Relaxed structures from a DFT study of the gas-phase reaction MoCl5 + cyclo[CH2SiH2CH2SiH2] → Mo(CH2SiH2CH2SiH2Cl)Cl4; second reactant: a molecular model of a carbosilane ring of two Si, surface modeled: a low-k organosilicate

They can include metastable forms and fragments. Learned potentials proposed many of the starting structures.

A free molecule (2 C, 5 Cl, 8 H, 1 Mo and 2 Si atoms, doublet), relaxed in ωB97X-D3(BJ):
18
pbc="F F F"
Mo -2.277 0.736 -0.5
C -0.701 -0.242 -1.345
H -0.767 -0.162 -2.44
H -0.692 -1.29 -1.011
Si 0.96 0.542 -0.848
H 1.974 -0.208 -1.635
H 0.958 1.962 -1.271
C 1.315 0.354 0.967
H 0.545 0.875 1.556
H 2.283 0.835 1.181
Si 1.426 -1.421 1.513
H 1.012 -1.61 2.92
H 0.665 -2.336 0.633
Cl 3.4 -2.005 1.358
Cl -1.931 -0.64 1.314
Cl -1.753 2.466 0.835
Cl -2.128 2.165 -2.271
Cl -4.289 -0.021 -0.958
